Relaxed crystal structures

SrNiO2 (Cmcm), relaxed in r2SCAN+U:
{"group": "Cmcm", "cell": {"a": 5.53, "b": 8.564, "c": 4.675}, "sites": [["Sr", "4c", 0, 0.3476, 0.25], ["Ni", "4a", 0, 0, 0], ["O", "8g", 0.2286, 0.0878, 0.25]]}

RaNiO2 (Cmcm), relaxed in r2SCAN+U:
{"group": "Cmcm", "cell": {"a": 5.831, "b": 9.572, "c": 4.791}, "sites": [["Ra", "4c", 0, 0.3447, 0.25], ["Ni", "4a", 0, 0, 0], ["O", "8g", 0.2157, 0.0768, 0.25]]}

BaPdS2 (Cmcm), relaxed in r2SCAN+U:
{"group": "Cmcm", "cell": {"a": 6.834, "b": 10.712, "c": 5.652}, "sites": [["Ba", "4c", 0, 0.3492, 0.25], ["Pd", "4a", 0, 0, 0], ["S", "8g", 0.2357, 0.095, 0.25]]}

RaNiS2 (Cmcm), relaxed in r2SCAN+U:
{"group": "Cmcm", "cell": {"a": 6.861, "b": 11.147, "c": 5.344}, "sites": [["Ra", "4c", 0, 0.3475, 0.25], ["Ni", "4a", 0, 0, 0], ["S", "8g", 0.2201, 0.0866, 0.25]]}

RaPtS2 (Cmcm), relaxed in r2SCAN+U:
{"group": "Cmcm", "cell": {"a": 6.842, "b": 11.064, "c": 5.812}, "sites": [["Ra", "4c", 0, 0.3467, 0.25], ["Pt", "4a", 0, 0, 0], ["S", "8g", 0.2322, 0.0898, 0.25]]}
